Relaxed point defects in SbAsS3 (Pnma)

Each is one defect in a periodic cell, named by the atoms that it adds and removes. Nearby atoms may have rearranged, and its site needn't be the most stable one. Unless it was free, the lattice is the bulk crystal's, which may come from another functional.

Cd in place of one As atom (As11CdS36Sb12, charge -1), relaxed in r2SCAN+rVV10:
60
Lattice="0 -11.1324 0 -11.2783 0 0 0 0 -11.3016" pbc="T T T"
Sb -9.233 -10.236 -11.065
Sb -9.308 -6.532 -11.093
Sb -9.296 -2.813 -11.074
S -4.2 -6.526 -10.679
S -4.205 -2.756 -10.681
S -4.29 -10.218 -10.598
S -10.476 -8.387 -9.891
As -6.073 -8.382 -9.903
S -10.525 -4.674 -9.911
As -6.181 -4.652 -9.859
S -10.472 -0.945 -9.887
As -6.049 -0.906 -9.914
S -7.571 -10.211 -9.122
S -7.637 -6.463 -9.14
S -7.632 -2.848 -9.129
S -2.136 -2.882 -7.971
S -1.985 -10.199 -7.897
S -2.14 -6.424 -7.943
As -0.775 -4.648 -7.203
S -4.955 -8.386 -7.076
S -4.95 -0.91 -7.099
As -0.393 -8.474 -7.021
S -5.076 -4.661 -7.045
As -0.359 -0.796 -7.02
S -10.096 -10.207 -6.499
S -9.884 -6.561 -6.273
S -9.874 -2.701 -6.279
Sb -3.626 -10.218 -5.971
Sb -3.693 -6.501 -5.98
Sb -3.679 -2.799 -6.01
Sb -7.635 -4.613 -5.404
Sb -7.702 -8.337 -5.177
Sb -7.716 -0.893 -5.18
S -1.432 -4.633 -5.063
S -1.389 -8.348 -4.997
S -1.381 -0.928 -5.002
As -10.754 -6.468 -4.209
S -6.394 -6.461 -4.206
As -10.767 -2.781 -4.218
S -6.392 -2.771 -4.22
S -6.397 -10.182 -4.032
Cd -11.005 -10.192 -3.924
S -9.289 -4.627 -3.434
S -9.321 -8.222 -3.265
S -9.325 -1.032 -3.266
S -3.575 -0.891 -2.261
S -3.571 -8.395 -2.244
S -3.563 -4.641 -2.22
As -5.089 -2.796 -1.452
As -5.127 -10.202 -1.445
S -0.649 -10.184 -1.427
As -5.081 -6.475 -1.449
S -0.721 -6.478 -1.4
S -0.715 -2.777 -1.414
S -6.911 -8.351 -0.703
S -6.896 -4.642 -0.719
S -6.913 -0.937 -0.706
Sb -1.991 -8.319 -0.286
Sb -1.982 -0.923 -0.315
Sb -1.969 -4.617 -0.222

Cd in place of one As atom (As11CdS36Sb12, charge +1), loosely relaxed in r2SCAN+rVV10:
60
Lattice="0 -11.1324 0 -11.2783 0 0 0 0 -11.3016" pbc="T T T"
Sb -9.247 -10.236 -10.961
Sb -9.357 -6.506 -11.019
Sb -9.344 -2.807 -11.007
S -4.207 -6.518 -10.662
S -4.26 -2.741 -10.653
S -4.33 -10.197 -10.643
As -6.143 -8.353 -9.936
As -6.187 -4.629 -9.862
As -6.104 -0.925 -9.904
S -10.534 -8.353 -9.846
S -10.577 -4.67 -9.835
S -10.497 -0.956 -9.812
S -7.65 -6.44 -9.113
S -7.63 -2.855 -9.09
S -7.604 -10.179 -9.046
S -2.026 -6.734 -7.991
S -2.005 -2.525 -7.906
S -2.174 -10.191 -7.833
S -4.757 -4.682 -7.257
As -0.619 -8.368 -7.18
S -4.945 -8.372 -7.115
As -0.748 -0.857 -7.056
As -0.293 -4.602 -6.986
S -5.012 -0.928 -7.046
S -10.095 -6.444 -6.449
S -9.972 -2.892 -6.273
Sb -3.51 -6.446 -5.976
Sb -3.743 -2.808 -5.961
Sb -3.782 -10.28 -5.84
S -9.639 -9.804 -5.68
Sb -7.127 -8.186 -5.672
Sb -7.497 -4.606 -5.346
Sb -7.779 -0.793 -5.301
S -1.375 -8.339 -4.992
S -1.43 -4.709 -5.032
S -1.631 -0.999 -4.98
As -10.969 -6.671 -4.365
S -6.287 -2.726 -4.307
S -6.401 -10.099 -4.238
S -6.176 -6.395 -4.191
As -10.555 -2.977 -4.059
S -9.363 -8.56 -4.009
Cd -0.094 -10.574 -3.748
S -9.143 -4.712 -3.429
S -9.27 -1.177 -3.291
S -3.606 -8.411 -2.273
S -3.609 -4.601 -2.216
S -3.582 -0.865 -2.23
As -5.095 -10.194 -1.469
S -0.765 -6.453 -1.435
As -5.13 -6.437 -1.419
As -5.148 -2.797 -1.434
S -0.721 -2.74 -1.381
S -0.615 -10.163 -1.315
S -6.982 -8.319 -0.719
S -6.895 -4.628 -0.722
S -6.998 -0.949 -0.659
Sb -2.07 -8.257 -0.291
Sb -2.005 -0.912 -0.26
Sb -1.999 -4.595 -0.246

Cd in place of one As atom (As11CdS36Sb12, atomic moments summing to 0.5 μB), loosely relaxed in r2SCAN+rVV10:
60
Lattice="0 -11.1324 0 -11.2783 0 0 0 0 -11.3016" pbc="T T T"
Sb -9.419 -6.51 -11.084
Sb -9.274 -10.235 -11.022
Sb -9.366 -2.814 -11.017
S -4.168 -6.529 -10.688
S -4.394 -10.218 -10.593
S -4.251 -2.688 -10.613
S -10.564 -8.363 -9.893
As -6.198 -8.379 -9.945
S -10.637 -4.685 -9.877
As -6.024 -0.879 -9.948
As -6.284 -4.655 -9.815
S -10.453 -0.947 -9.791
S -7.631 -10.108 -9.09
S -7.748 -6.442 -9.145
S -7.679 -2.933 -9.094
S -2.023 -6.793 -8.045
S -2.018 -2.459 -7.941
S -2.234 -10.187 -7.782
As -0.69 -8.474 -7.217
S -5.017 -8.403 -7.168
S -4.744 -4.686 -7.238
As -0.288 -4.579 -6.969
S -5.062 -0.905 -7.03
As -0.812 -0.78 -7.004
S -10.109 -6.425 -6.466
S -10.02 -2.908 -6.241
Sb -7.171 -7.903 -5.956
Sb -3.425 -6.415 -5.996
Sb -3.674 -2.786 -5.981
Sb -4.062 -10.247 -5.676
S -9.558 -9.804 -5.606
Sb -7.352 -4.602 -5.359
Sb -7.63 -0.834 -5.218
S -1.549 -4.687 -5.085
S -1.321 -8.364 -4.984
S -1.66 -0.992 -4.935
As -10.906 -6.798 -4.391
S -6.311 -10.184 -4.154
S -6.106 -6.411 -4.238
S -6.165 -2.707 -4.225
S -9.305 -8.526 -3.982
As -10.45 -3.058 -4.001
Cd -11.259 -10.668 -3.776
S -9.004 -4.727 -3.427
S -9.233 -1.23 -3.238
S -3.623 -8.467 -2.285
S -3.607 -4.541 -2.198
S -3.572 -0.86 -2.199
As -5.116 -10.224 -1.512
S -0.604 -10.169 -1.364
As -5.166 -6.414 -1.408
S -0.831 -6.441 -1.427
As -5.108 -2.775 -1.423
S -0.731 -2.712 -1.339
S -6.989 -8.299 -0.761
S -6.88 -4.651 -0.72
S -7.001 -0.942 -0.667
Sb -2.109 -8.257 -0.298
Sb -2.02 -4.584 -0.202
Sb -1.98 -0.876 -0.22
